Relaxed point defects in HfZr3N4 (R-3m)

Each is one defect in a periodic cell, named by the atoms that it adds and removes. Nearby atoms may have rearranged, and its site needn't be the most stable one. Unless it was free, the lattice is the bulk crystal's, which may come from another functional.

Ta in place of one Zr atom (Hf9N36TaZr26), relaxed in r2SCAN:
72
Lattice="9.6915 0 0 -4.8458 -8.3931 0 12.9221 7.4606 -10.5683" pbc="T T T"
Hf 8.077 -0.932 -10.567
Hf 11.306 -0.931 -10.564
Hf 9.692 1.864 -10.564
N 11.31 0.934 -9.29
N 14.54 0.933 -9.307
N 17.763 0.933 -9.306
N 12.924 3.733 -9.307
N 16.152 3.73 -9.308
N 19.383 3.734 -9.306
N 14.535 6.523 -9.306
N 17.771 6.526 -9.306
N 20.999 6.528 -9.305
Zr 4.851 -2.795 -7.916
Zr 8.069 -2.796 -7.92
Zr 6.459 -0.007 -7.92
Zr 9.687 -0.003 -7.92
Zr 12.928 -0.005 -7.921
Zr 8.076 2.796 -7.926
Zr 11.306 2.805 -7.921
Zr 14.536 2.797 -7.928
Zr 16.151 5.596 -7.926
N 3.232 -3.73 -6.603
N 6.461 -3.691 -6.577
N 9.689 -3.73 -6.604
N 4.88 -0.952 -6.577
N 8.043 -0.952 -6.579
N 11.306 -0.936 -6.598
N 6.46 1.863 -6.604
N 9.688 1.866 -6.598
N 12.924 1.866 -6.599
Zr 4.853 -4.653 -5.285
Zr 8.07 -4.652 -5.284
Zr 3.242 -1.864 -5.285
Ta 6.461 -1.865 -5.284
Zr 9.68 -1.866 -5.284
Zr 4.852 0.922 -5.284
Zr 8.069 0.923 -5.284
Zr 11.307 0.933 -5.283
Zr 16.152 3.73 -5.286
N 6.462 -5.593 -3.965
N 4.879 -2.779 -3.99
N 8.042 -2.778 -3.992
N 11.308 -2.794 -3.97
N 3.233 -0.001 -3.965
N 6.461 -0.04 -3.992
N 9.69 -0.001 -3.965
N 8.08 2.797 -3.97
N 14.535 2.796 -3.97
Zr 8.071 -0.936 -2.652
Zr -1.614 -6.527 -2.641
Zr 4.846 -6.526 -2.642
Zr 3.235 -3.728 -2.649
Zr 6.463 -3.724 -2.648
Zr 9.686 -3.726 -2.647
Zr 1.617 -0.933 -2.642
Zr 4.853 -0.934 -2.648
Zr 6.462 1.858 -2.647
N -3.23 -7.46 -1.26
N -0.002 -7.463 -1.261
N 3.231 -7.465 -1.263
N -1.618 -4.663 -1.261
N 1.612 -4.665 -1.279
N 4.851 -4.663 -1.263
N -0.003 -1.863 -1.263
N 3.233 -1.861 -1.263
N 6.461 -1.865 -1.263
Hf 0 -5.595 0
Hf 3.23 -5.594 -0.005
Hf -1.616 -2.797 0
Hf 1.616 -2.799 -0.005
Hf 4.845 -2.798 -0.002
Hf 6.461 -0.001 0

Ta in place of one N atom (Hf9N35TaZr27), relaxed in r2SCAN:
72
Lattice="9.6915 0 0 -4.8458 -8.3931 0 12.9221 7.4606 -10.5683" pbc="T T T"
Hf 8.04 -0.953 -10.527
Hf 14.583 -0.955 -10.528
Hf 11.311 4.713 -10.528
N 14.479 1.013 -9.364
N 17.831 1.019 -9.374
N 12.963 3.639 -9.364
N 19.345 3.646 -9.375
N 16.161 3.735 -9.377
N 14.643 6.539 -9.374
N 17.676 6.538 -9.375
N 11.311 0.935 -9.321
Ta 6.468 -1.861 -8.332
Zr 16.159 0.487 -8.027
Zr 13.347 5.358 -8.027
Zr 18.972 5.358 -8.021
Zr 9.673 -0.011 -7.93
Zr 12.945 -0.018 -7.924
Zr 11.303 2.826 -7.924
Zr 14.57 2.817 -7.917
Zr 17.754 2.811 -7.918
Zr 16.157 5.577 -7.918
N 8.054 -0.946 -6.652
N 14.565 -0.938 -6.664
N 11.316 4.69 -6.664
N 11.308 -0.928 -6.63
N 9.696 1.863 -6.63
N 12.926 1.867 -6.642
N 3.155 -3.774 -6.43
N 9.772 -3.774 -6.427
N 6.463 1.956 -6.427
Zr 8.071 -4.677 -5.256
Zr 6.458 -1.867 -5.297
Zr 9.704 -1.852 -5.268
Zr 12.922 -1.847 -5.275
Zr 4.83 0.935 -5.256
Zr 8.094 0.937 -5.268
Zr 11.312 0.935 -5.31
Zr 9.707 3.721 -5.275
Zr 1.618 -4.661 -5.217
N 4.846 -2.798 -3.973
N 8.086 -2.783 -3.986
N 6.479 0.001 -3.986
N 9.687 -0.002 -3.964
N 12.914 -0.008 -3.963
N 11.296 2.795 -3.963
N 0.008 -5.591 -3.93
N 3.242 -5.606 -3.926
N 1.612 -2.783 -3.926
Zr 6.476 -3.714 -2.676
Zr 4.868 -0.928 -2.676
Zr 11.306 -0.907 -2.657
Zr 9.713 1.852 -2.657
Zr 12.914 1.86 -2.698
Zr 3.248 -3.72 -2.642
Zr 9.663 -3.722 -2.634
Zr 8.065 -0.939 -2.626
Zr 6.454 1.836 -2.634
N -3.223 -7.456 -1.282
N -0.007 -7.46 -1.292
N 3.244 -7.436 -1.295
N -1.618 -4.67 -1.292
N 1.611 -4.665 -1.316
N 4.863 -4.672 -1.313
N 0.028 -1.866 -1.295
N 6.437 -1.879 -1.287
N 3.231 -1.845 -1.313
Hf 3.23 -5.574 -0.052
Hf 1.633 -2.809 -0.052
Hf 4.831 -2.806 -0.066
Hf 0.012 -5.588 -0.032
Hf 6.461 -5.591 -0.041
Hf 3.235 -0.002 -0.041

Ti in place of one Hf atom (Hf8N36TiZr27), relaxed in r2SCAN:
72
Lattice="9.6915 0 0 -4.8458 -8.3931 0 12.9221 7.4606 -10.5683" pbc="T T T"
Hf 9.672 1.837 -10.563
Hf 17.763 4.66 -10.555
Hf 16.118 7.458 -10.563
N 11.313 0.936 -9.311
N 14.532 0.93 -9.305
N 17.768 0.922 -9.313
N 12.917 3.727 -9.305
N 16.148 3.728 -9.311
N 19.393 3.733 -9.317
N 14.528 6.533 -9.313
N 17.775 6.536 -9.317
N 20.997 6.527 -9.306
Zr 9.677 -0.008 -7.953
Zr 16.172 -0.006 -7.955
Zr 12.927 5.615 -7.955
Zr 12.916 -0.011 -7.923
Zr 8.078 2.803 -7.925
Zr 11.294 2.798 -7.923
Zr 14.545 2.802 -7.931
Zr 16.157 5.594 -7.925
Zr 19.368 5.587 -7.917
N 8.074 -0.934 -6.607
N 11.296 -0.931 -6.604
N 14.55 -0.925 -6.617
N 6.46 1.857 -6.61
N 9.688 1.855 -6.604
N 12.927 1.868 -6.619
N 11.32 4.67 -6.617
N 14.53 4.666 -6.61
N 17.76 4.658 -6.601
Zr 4.849 -4.658 -5.287
Zr 3.236 -1.864 -5.287
Zr 6.454 -1.869 -5.284
Zr 9.692 -1.866 -5.284
Zr 8.076 0.933 -5.284
Zr 11.314 0.937 -5.284
Zr 14.532 0.932 -5.281
Zr 6.461 3.73 -5.284
Zr 12.919 3.726 -5.281
N 0.008 -5.591 -3.967
N 6.448 -5.603 -3.951
N 1.617 -2.79 -3.958
N 8.08 -2.788 -3.964
N 3.218 -0.008 -3.951
N 6.472 -0.002 -3.964
N 9.694 0.002 -3.962
N 8.084 2.795 -3.958
N 4.841 -2.8 -3.95
Zr -1.6 -6.519 -2.652
Zr 4.841 -6.548 -2.613
Zr -0.001 -3.735 -2.643
Zr 3.223 -3.734 -2.638
Zr 6.474 -3.73 -2.646
Zr 1.596 -0.927 -2.613
Zr 4.852 -0.922 -2.646
Zr 8.091 -0.924 -2.615
Zr 6.456 1.866 -2.643
N -3.229 -7.46 -1.263
N -0.007 -7.468 -1.251
N 3.239 -7.466 -1.256
N -1.626 -4.665 -1.251
N 1.619 -4.66 -1.257
N 4.851 -4.66 -1.264
N 0 -1.855 -1.256
N 3.236 -1.862 -1.264
N 6.455 -1.869 -1.257
Hf 0.004 -5.593 -0.013
Hf 3.245 -5.62 0
Hf -1.595 -2.769 -0.005
Hf 1.601 -2.773 0
Ti 0 0 0
Hf 6.495 0.003 -0.005

Ti in place of one Zr atom (Hf9N36TiZr26), relaxed in r2SCAN:
72
Lattice="9.6915 0 0 -4.8458 -8.3931 0 12.9221 7.4606 -10.5683" pbc="T T T"
Hf 17.761 4.659 -10.565
N 11.31 0.934 -9.313
N 14.537 0.927 -9.311
N 17.766 0.927 -9.311
N 12.917 3.732 -9.311
N 16.149 3.728 -9.314
N 19.392 3.735 -9.315
N 14.531 6.529 -9.311
N 17.776 6.533 -9.315
N 20.997 6.527 -9.31
Zr 9.693 0.001 -7.928
Zr 12.918 -0.001 -7.923
Zr 16.153 0 -7.929
Zr 11.304 2.795 -7.923
Zr 14.538 2.798 -7.928
Zr 17.767 2.799 -7.931
Zr 12.922 5.596 -7.929
Zr 16.154 5.594 -7.931
Zr 19.378 5.593 -7.928
N 3.228 -3.732 -6.597
N 6.463 -3.724 -6.604
N 9.691 -3.726 -6.6
N 4.852 -0.933 -6.604
N 8.076 -0.933 -6.601
N 11.299 -0.938 -6.597
N 6.464 1.863 -6.6
N 9.683 1.861 -6.597
N 12.926 1.868 -6.598
Zr 1.612 -4.665 -5.279
Zr 4.851 -4.663 -5.283
Zr 8.074 -4.664 -5.28
Zr 3.233 -1.86 -5.283
Zr 6.471 -1.86 -5.263
Zr 9.678 -1.86 -5.264
Zr 4.844 0.931 -5.28
Zr 8.075 0.918 -5.264
Zr 11.311 0.935 -5.284
N 0.006 -5.592 -3.957
N 6.454 -5.595 -3.952
N 4.846 -2.798 -3.957
N 11.306 -2.794 -3.964
N 3.227 -0.006 -3.952
N 8.079 2.795 -3.964
N 8.077 -2.755 -3.932
N 6.499 -0.02 -3.932
N 9.661 -0.018 -3.935
Ti 8.079 -0.931 -2.655
Zr 3.228 -3.732 -2.635
Zr 6.475 -3.71 -2.643
Zr 9.682 -3.71 -2.641
Zr 4.871 -0.93 -2.643
Zr 11.283 -0.935 -2.639
Zr 6.474 1.847 -2.641
Zr 9.677 1.846 -2.639
Zr 12.926 1.867 -2.648
N -3.23 -7.46 -1.268
N 0 -7.463 -1.263
N -1.617 -4.661 -1.263
N 1.609 -4.666 -1.267
N 4.853 -4.662 -1.271
N 3.235 -1.859 -1.271
N 6.486 -1.851 -1.286
N 9.66 -1.848 -1.289
N 8.075 0.897 -1.289
Hf 0.004 -5.593 -0.004
Hf 3.232 -5.593 -0.002
Hf 6.455 -5.595 0.001
Hf 1.618 -2.797 -0.002
Hf 8.078 -2.783 -0.021
Hf 3.228 -0.005 0.001
Hf 6.475 -0.006 -0.021
Hf 9.681 -0.006 -0.021

Ti in place of one N atom (Hf9N35TiZr27), relaxed in r2SCAN:
72
Lattice="9.6915 0 0 -4.8458 -8.3931 0 12.9221 7.4606 -10.5683" pbc="T T T"
Hf 19.375 1.878 -10.561
Hf 20.977 4.66 -10.561
Hf 16.159 7.447 -10.561
Hf 19.37 7.444 -10.561
Hf 17.748 4.651 -10.545
N 11.381 0.975 -9.451
N 14.494 0.992 -9.424
N 12.952 3.663 -9.424
N 9.637 -1.846 -9.252
N 8.065 0.876 -9.252
N 16.143 3.725 -9.266
N 19.366 3.722 -9.287
N 17.753 6.517 -9.287
N 21.009 6.534 -9.284
Zr 11.265 -2.769 -7.91
Zr 12.952 0.016 -7.93
Zr 15.784 0.085 -7.877
Zr 8.08 2.747 -7.91
Zr 11.336 2.815 -7.93
Zr 14.518 2.786 -7.919
Zr 12.811 5.234 -7.877
Zr 19.353 5.578 -7.916
Zr 10.127 0.251 -7.813
Ti 8.246 -0.835 -7.731
N 16.112 1.917 -6.584
N 14.562 4.601 -6.584
N 17.744 4.649 -6.592
N 6.381 -3.774 -6.521
N 4.768 -0.98 -6.521
N 11.418 -0.939 -6.51
N 12.93 1.869 -6.537
N 9.742 1.964 -6.51
Zr 1.598 -4.673 -5.266
Zr 6.483 -1.853 -5.274
Zr 9.675 -1.856 -5.309
Zr 8.076 0.914 -5.309
Zr 4.84 -4.659 -5.233
Zr 8.082 -4.659 -5.249
Zr 3.231 -1.872 -5.233
Zr 4.852 0.936 -5.249
Zr 11.327 0.944 -5.203
N -0.006 -5.599 -3.924
N 3.224 -5.588 -3.948
N 6.46 -5.579 -3.923
N 1.618 -2.807 -3.948
N 4.845 -2.798 -3.945
N 8.07 -2.812 -3.929
N 3.244 -0.009 -3.923
N 6.446 0.002 -3.929
N 9.715 0.013 -3.942
Zr 8.095 -0.922 -2.674
Zr -1.63 -6.537 -2.627
Zr 4.83 -6.527 -2.615
Zr 3.247 -3.721 -2.582
Zr 6.436 -3.723 -2.62
Zr 9.702 -3.703 -2.647
Zr 4.839 -0.958 -2.62
Zr 1.609 -0.947 -2.615
Zr 6.49 1.86 -2.647
N -3.228 -7.459 -1.255
N 0.007 -7.474 -1.291
N 3.212 -7.479 -1.25
N -1.623 -4.65 -1.291
N 1.615 -4.663 -1.291
N -0.025 -1.872 -1.25
N 6.474 -1.858 -1.257
N 4.858 -4.672 -1.244
N 3.229 -1.85 -1.244
Hf 0.008 -5.591 -0.04
Hf 3.235 -5.589 -0.012
Hf 1.623 -2.797 -0.012
Hf 9.694 0.001 -0.038

P in place of one Hf atom (Hf8N36PZr27), relaxed in r2SCAN:
72
Lattice="9.6915 0 0 -4.8458 -8.3931 0 12.9221 7.4606 -10.5683" pbc="T T T"
Hf 14.599 -0.932 -10.564
Hf 12.925 1.867 -10.561
Hf 11.338 4.716 -10.564
P 8.477 -0.701 -10.422
N 9.58 -1.716 -9.421
N 8.15 0.761 -9.421
N 11.302 0.93 -9.299
N 14.561 0.932 -9.314
N 16.156 3.732 -9.319
N 19.392 3.745 -9.297
N 12.933 3.751 -9.314
N 17.785 6.528 -9.297
N 20.928 6.488 -9.238
Zr 8.04 -2.794 -7.928
Zr 6.446 -0.034 -7.928
Zr 9.727 0.021 -7.859
Zr 12.938 0.016 -7.937
Zr 11.329 2.804 -7.937
Zr 14.546 2.802 -7.947
Zr 17.758 2.812 -7.911
Zr 16.16 5.58 -7.911
Zr 19.338 5.569 -7.909
N 6.445 -3.724 -6.606
N 4.843 -0.95 -6.606
N 8.075 -0.933 -6.618
N 11.325 -0.928 -6.601
N 9.705 1.879 -6.601
N 12.916 1.862 -6.597
N 16.147 1.859 -6.609
N 17.745 4.65 -6.594
N 14.53 4.661 -6.609
Zr 6.472 -1.859 -5.283
Zr 9.679 -1.861 -5.288
Zr 12.907 -1.86 -5.276
Zr 8.074 0.92 -5.288
Zr 14.534 0.929 -5.293
Zr 9.689 3.714 -5.276
Zr 12.918 3.729 -5.293
Zr 16.152 3.73 -5.305
Zr 11.296 0.926 -5.249
N 6.459 -5.588 -3.964
N 4.857 -2.791 -3.975
N 11.292 -2.808 -3.957
N 3.235 -0.006 -3.964
N 8.061 2.79 -3.957
N 14.51 2.782 -3.992
N 8.075 -2.796 -3.943
N 6.462 -0.002 -3.943
N 9.684 -0.004 -3.939
Zr 9.679 -3.775 -2.668
Zr 6.416 1.877 -2.668
Zr 4.819 -6.516 -2.637
Zr 3.249 -3.72 -2.634
Zr 6.453 -3.736 -2.628
Zr 1.613 -0.962 -2.637
Zr 4.837 -0.936 -2.628
Zr 8.104 -0.917 -2.609
Zr 12.918 1.863 -2.644
N 0.027 -7.452 -1.267
N 3.152 -7.402 -1.33
N 1.616 -4.662 -1.274
N -1.594 -4.644 -1.267
N 0.011 -1.962 -1.33
N 6.481 -1.854 -1.264
N 4.845 -4.671 -1.247
N 3.223 -1.862 -1.247
N -3.336 -7.521 -1.108
Hf -1.53 -8.384 -0.005
Hf 3.219 -5.607 -0.032
Hf -3.18 -5.526 -0.005
Hf 1.599 -2.802 -0.032
Hf 4.849 -2.796 -0.001

P in place of one Zr atom (Hf9N36PZr26), relaxed in r2SCAN:
72
Lattice="9.6915 0 0 -4.8458 -8.3931 0 12.9221 7.4606 -10.5683" pbc="T T T"
Hf 16.144 1.888 -10.528
Hf 14.553 4.644 -10.528
Hf 17.745 4.65 -10.531
N 11.3 0.928 -9.292
N 14.534 0.925 -9.305
N 17.777 0.929 -9.323
N 12.914 3.732 -9.305
N 16.158 3.734 -9.267
N 19.386 3.729 -9.306
N 14.539 6.538 -9.323
N 17.768 6.531 -9.306
N 20.996 6.526 -9.326
Zr 11.293 -2.799 -7.906
Zr 9.681 -0.006 -7.922
Zr 12.929 -0.008 -7.921
Zr 16.157 -0.002 -7.939
Zr 8.068 2.786 -7.906
Zr 11.303 2.808 -7.921
Zr 14.546 2.803 -7.911
Zr 9.703 5.602 -7.935
Zr 12.922 5.601 -7.939
N 3.241 -3.724 -6.609
N 8.069 -0.937 -6.605
N 11.326 -0.922 -6.623
N 14.525 -0.929 -6.613
N 9.71 1.877 -6.623
N 12.922 1.865 -6.585
N 16.136 1.864 -6.597
N 14.528 4.649 -6.597
N 11.303 4.651 -6.613
Zr 6.421 -1.889 -5.356
Zr 9.737 -1.876 -5.353
Zr 8.089 0.977 -5.353
Zr 1.621 -4.66 -5.262
Zr 4.842 -4.668 -5.267
Zr 3.224 -1.866 -5.267
Zr 11.318 0.939 -5.287
Zr 14.515 0.942 -5.292
Zr 12.919 3.706 -5.292
N 0.003 -5.594 -3.959
N 6.466 -5.593 -3.96
N 4.863 -2.788 -3.965
N 3.235 0.003 -3.96
N 11.286 -2.796 -3.949
N 8.08 -2.559 -3.871
N 6.669 -0.116 -3.871
N 9.487 -0.118 -3.866
N 8.067 2.779 -3.949
P 8.074 -0.934 -3.129
Zr -1.611 -6.526 -2.642
Zr 1.62 -6.516 -2.606
Zr 4.842 -6.507 -2.621
Zr 0.013 -3.733 -2.606
Zr 3.24 -3.725 -2.647
Zr 6.438 -3.729 -2.61
Zr 4.835 -0.953 -2.61
Zr 1.632 -0.946 -2.621
N -3.242 -7.467 -1.26
N 0.006 -7.463 -1.263
N -1.615 -4.656 -1.263
N 1.628 -4.655 -1.258
N 3.234 -7.379 -1.218
N 4.834 -4.66 -1.245
N 0.072 -1.903 -1.218
N 3.227 -1.877 -1.245
N 6.392 -1.905 -1.211
Hf -3.22 -5.595 -0.012
Hf 0 -5.595 0
Hf 8.075 -2.771 -0.046
Hf 3.236 0.008 -0.012
Hf 6.484 -0.014 -0.046
Hf 9.662 -0.017 -0.038

P in place of one N atom (Hf9N35PZr27), relaxed in r2SCAN:
72
Lattice="9.6915 0 0 -4.8458 -8.3931 0 12.9221 7.4606 -10.5683" pbc="T T T"
Hf 8.076 -0.933 -10.558
Hf 17.772 4.665 -10.56
N 11.339 0.951 -9.355
N 14.507 0.956 -9.364
N 12.927 3.693 -9.364
N 17.769 0.947 -9.33
N 16.154 3.731 -9.306
N 19.378 3.727 -9.305
N 14.551 6.522 -9.33
N 17.762 6.525 -9.305
N 20.989 6.523 -9.336
Zr 9.805 0.066 -8.006
Zr 16.034 0.058 -8
Zr 12.912 5.464 -8
Zr 12.928 0.006 -7.941
Zr 11.315 2.8 -7.941
Zr 14.53 2.794 -7.937
Zr 17.764 2.794 -7.929
Zr 16.147 5.594 -7.929
Zr 19.389 5.599 -7.936
N 3.234 -3.728 -6.607
P 8.078 -0.931 -6.625
N 11.34 -0.933 -6.605
N 14.502 -0.94 -6.595
N 9.708 1.894 -6.605
N 12.915 1.861 -6.599
N 16.141 1.894 -6.604
N 11.282 4.636 -6.595
N 14.557 4.638 -6.604
Zr 1.615 -4.663 -5.277
Zr 4.842 -4.666 -5.276
Zr 8.082 -4.658 -5.285
Zr 3.225 -1.867 -5.276
Zr 4.853 0.935 -5.285
Zr 11.299 0.928 -5.276
Zr 6.374 -1.915 -5.194
Zr 9.78 -1.917 -5.195
Zr 8.076 1.035 -5.195
N 6.468 -5.592 -3.967
N 3.237 0.004 -3.967
N 14.53 2.794 -3.96
N 3.232 -5.55 -3.913
N 1.655 -2.819 -3.913
N 4.811 -2.818 -3.924
N 8.071 -2.817 -3.93
N 6.442 0.005 -3.93
N 9.706 0.008 -3.931
Zr 1.611 -6.526 -2.638
Zr 4.859 -6.525 -2.631
Zr 0 -3.735 -2.638
Zr 3.24 -3.725 -2.627
Zr 6.455 -3.74 -2.628
Zr 1.625 -0.922 -2.631
Zr 4.834 -0.933 -2.628
Zr 8.083 -0.929 -2.646
Zr 12.916 1.862 -2.646
N -3.233 -7.462 -1.256
N 0.004 -7.461 -1.282
N 3.231 -7.463 -1.261
N -1.614 -4.659 -1.282
N 1.618 -4.661 -1.269
N 4.842 -4.661 -1.252
N -0.002 -1.864 -1.261
N 3.23 -1.869 -1.252
N 6.461 -1.865 -1.271
Hf -0.007 -5.599 -0.013
Hf 3.234 -5.589 -0.008
Hf 6.466 -5.586 -0.017
Hf 1.622 -2.798 -0.008
Hf 8.065 -2.802 -0.008
Hf 3.241 -0.001 -0.017
Hf 6.452 -0.008 -0.008

La in place of one Hf atom (Hf8LaN36Zr27), relaxed in r2SCAN:
72
Lattice="9.6915 0 0 -4.8458 -8.3931 0 12.9221 7.4606 -10.5683" pbc="T T T"
Hf 17.77 4.664 -10.562
N 11.315 0.937 -9.3
N 14.529 0.939 -9.305
N 12.923 3.72 -9.305
N 16.154 3.731 -9.299
N 19.38 3.731 -9.295
N 17.767 6.525 -9.295
N 17.767 1.094 -9.21
N 14.677 6.447 -9.21
N 20.861 6.449 -9.211
Zr 4.825 -2.81 -7.896
Zr 11.328 -2.81 -7.892
Zr 9.698 0.004 -7.911
Zr 12.924 0 -7.927
Zr 16.142 0.001 -7.919
Zr 8.077 2.822 -7.892
Zr 11.307 2.799 -7.927
Zr 14.534 2.796 -7.928
Zr 12.918 5.585 -7.919
N 3.237 -3.727 -6.556
N 6.45 -3.73 -6.601
N 4.841 -0.942 -6.601
N 8.077 -0.932 -6.594
N 11.311 -0.933 -6.6
N 6.463 1.865 -6.607
N 9.693 1.869 -6.6
N 12.916 1.862 -6.612
N 14.539 4.665 -6.607
Zr 4.847 -4.664 -5.267
Zr 3.23 -1.864 -5.267
Zr 6.462 -1.864 -5.284
Zr 9.692 -1.866 -5.284
Zr 8.076 0.933 -5.284
Zr 11.306 0.932 -5.284
Zr 14.538 0.931 -5.302
Zr 6.461 3.73 -5.284
Zr 12.921 3.731 -5.302
N 1.613 -2.798 -3.961
N 4.852 -2.794 -3.956
N 8.075 -2.802 -3.968
N 6.457 0.001 -3.968
N 9.691 0 -3.975
N 12.927 0.01 -3.967
N 8.075 2.796 -3.961
N 11.318 2.797 -3.967
N 14.531 2.794 -4.013
Zr 9.691 -3.755 -2.677
Zr 8.069 -0.937 -2.657
Zr 6.44 1.877 -2.677
Zr 12.943 1.877 -2.672
Zr 4.85 -6.518 -2.649
Zr 3.234 -3.728 -2.64
Zr 6.461 -3.732 -2.641
Zr 1.626 -0.934 -2.649
Zr 4.844 -0.932 -2.641
N -3.094 -7.381 -1.357
N 3.091 -7.38 -1.359
N 0 -2.027 -1.359
N 0.001 -7.457 -1.273
N -1.612 -4.664 -1.273
N 1.614 -4.664 -1.269
N 4.845 -4.653 -1.264
N 3.239 -1.871 -1.264
N 6.453 -1.87 -1.268
Hf -1.599 -8.392 0
Hf -3.221 -5.582 0
Hf -0.002 -5.596 -0.006
Hf 3.223 -5.582 0
Hf 1.623 -2.811 0
Hf 8.067 -2.811 0
La 0 0 0
Hf 6.445 -0.001 0

La in place of one Zr atom (Hf9LaN36Zr26), relaxed in r2SCAN:
72
Lattice="9.6915 0 0 -4.8458 -8.3931 0 12.9221 7.4606 -10.5683" pbc="T T T"
Hf 8.086 -0.927 -10.538
Hf 14.521 -0.927 -10.544
Hf 16.15 1.879 -10.539
Hf 11.303 4.646 -10.544
Hf 14.548 4.654 -10.539
Hf 17.756 4.656 -10.543
N 11.299 0.928 -9.302
N 14.537 0.94 -9.3
N 17.776 0.942 -9.297
N 12.929 3.726 -9.3
N 16.159 3.734 -9.26
N 19.368 3.724 -9.294
N 14.55 6.53 -9.297
N 17.754 6.518 -9.294
N 21 6.529 -9.303
Zr 4.854 -2.793 -7.929
Zr 11.301 -2.794 -7.907
Zr 6.458 -0.003 -7.926
Zr 9.686 -0.003 -7.923
Zr 12.927 -0.004 -7.946
Zr 8.077 2.791 -7.907
Zr 11.305 2.804 -7.946
Zr 14.536 2.797 -7.928
Zr 12.918 5.595 -7.926
N 12.915 1.861 -6.653
N 8.077 -0.932 -6.611
N 11.319 -0.921 -6.615
N 14.524 -0.933 -6.608
N 9.708 1.87 -6.615
N 16.146 1.868 -6.61
N 8.084 4.667 -6.611
N 11.3 4.652 -6.608
N 14.536 4.655 -6.61
Zr 1.621 -4.66 -5.282
Zr 4.837 -4.664 -5.28
Zr 3.225 -1.872 -5.28
Zr 6.45 -1.871 -5.314
Zr 9.709 -1.871 -5.309
Zr 11.321 0.941 -5.314
Zr 14.524 0.944 -5.316
Zr 8.08 0.951 -5.309
Zr 12.925 3.713 -5.316
N 8.075 -2.92 -4.053
N 6.355 0.06 -4.053
N 9.795 0.059 -4.05
N 3.228 -5.593 -3.958
N 1.616 -2.802 -3.958
N 4.849 -2.796 -3.971
N 12.926 0.015 -3.989
N 11.322 2.794 -3.989
N 14.525 2.791 -3.98
Zr -1.619 -6.53 -2.637
Zr 1.596 -6.503 -2.642
Zr 4.871 -6.499 -2.643
Zr 0.012 -3.759 -2.642
Zr 6.444 -3.76 -2.639
Zr 3.238 -3.726 -2.641
Zr 1.652 -0.925 -2.643
Zr 4.811 -0.933 -2.639
La 8.077 -0.932 -2.642
N -3.235 -7.463 -1.251
N -0.001 -7.458 -1.261
N -1.613 -4.665 -1.261
N 3.233 -7.351 -1.179
N 1.629 -4.655 -1.247
N 4.831 -4.66 -1.239
N 0.096 -1.918 -1.179
N 3.225 -1.88 -1.239
N 6.369 -1.918 -1.181
Hf -1.61 -8.388 -0.006
Hf -3.223 -5.594 -0.006
Hf -0.005 -5.598 -0.002

La in place of one N atom (Hf9LaN35Zr27), relaxed in r2SCAN:
72
Lattice="9.6915 0 0 -4.8458 -8.3931 0 12.9221 7.4606 -10.5683" pbc="T T T"
Hf 16.158 1.867 -10.566
Hf 14.542 4.667 -10.566
Hf 17.773 4.666 -10.552
N 11.425 1.001 -9.408
N 17.739 0.965 -9.413
N 14.551 6.486 -9.413
N 14.552 0.918 -9.304
N 12.917 3.75 -9.304
N 16.144 3.725 -9.291
N 19.379 3.729 -9.314
N 17.765 6.525 -9.314
N 20.982 6.518 -9.347
Zr 9.817 0.072 -8.365
Zr 8.065 -2.787 -7.937
Zr 11.302 -2.786 -7.923
Zr 6.465 -0.015 -7.937
Zr 12.924 -0.002 -7.946
Zr 8.084 2.788 -7.923
Zr 11.306 2.801 -7.946
Zr 14.523 2.789 -7.924
Zr 19.364 5.584 -7.929
N 11.285 -0.96 -6.63
N 14.487 -0.934 -6.614
N 12.885 1.844 -6.624
N 9.657 1.86 -6.63
N 16.056 1.924 -6.633
N 14.54 4.55 -6.633
N 11.281 4.62 -6.614
N 17.763 4.66 -6.606
La 8.592 -0.635 -6.396
Zr 1.627 -4.656 -5.27
Zr 4.841 -4.655 -5.283
Zr 3.235 -1.873 -5.283
Zr 6.448 -1.873 -5.297
Zr 11.256 0.903 -5.304
Zr 14.476 0.923 -5.284
Zr 12.883 3.682 -5.284
Zr 9.811 -2.258 -5.053
Zr 7.796 1.232 -5.053
N 4.864 -2.787 -3.976
N 9.653 -0.022 -3.963
N 12.891 -0.012 -3.976
N 11.28 2.777 -3.976
N 8.031 -2.889 -3.877
N 6.359 0.007 -3.877
N 4.825 2.786 -3.947
N 3.25 -5.459 -3.836
N 1.743 -2.849 -3.836
Zr 8.076 -0.933 -2.666
Zr 12.902 1.854 -2.652
Zr 1.595 -6.512 -2.588
Zr 4.859 -6.528 -2.63
Zr 0.004 -3.756 -2.588
Zr 3.25 -3.719 -2.585
Zr 6.452 -3.743 -2.633
Zr 1.622 -0.922 -2.63
Zr 4.83 -0.934 -2.633
N -3.237 -7.465 -1.28
N 0.014 -7.46 -1.279
N 3.215 -7.468 -1.27
N -1.608 -4.651 -1.279
N 4.842 -4.658 -1.258
N -0.014 -1.875 -1.27
N 3.233 -1.871 -1.258
N 6.463 -1.864 -1.27
N 1.63 -4.654 -1.248
Hf 9.67 -0.012 -0.054
Hf 0.003 -5.594 -0.046
Hf 6.47 -5.561 -0.048
Hf 8.061 -2.795 -0.01
Hf 3.265 -0.01 -0.048
Hf 6.456 -0.015 -0.01
